Relaxed crystal structures

Ga4C3 (R-3m), no spin, relaxed in r2SCAN:
{"group": "R-3m", "cell": {"a": 3.371, "c": 26.296}, "sites": [["Ga", "6c", 0, 0, 0.2945], ["Ga", "6c", 0, 0, 0.1266], ["C", "3a", 0, 0, 0], ["C", "6c", 0, 0, 0.2192]]}

Zn2C (Pn-3m), no spin, relaxed in r2SCAN:
{"group": "Pn-3m", "origin": 1, "cell": {"a": 4.45}, "sites": [["C", "2a", 0, 0, 0], ["Zn", "4b", 0.25, 0.25, 0.25]]}

ZnGa (Cmcm), relaxed in revTPSS:
{"group": "Cmcm", "cell": {"a": 2.68, "b": 15.65, "c": 2.979}, "sites": [["Zn", "4c", 0, 0.1936, 0.25], ["Ga", "4c", 0, 0.4274, 0.25]]}
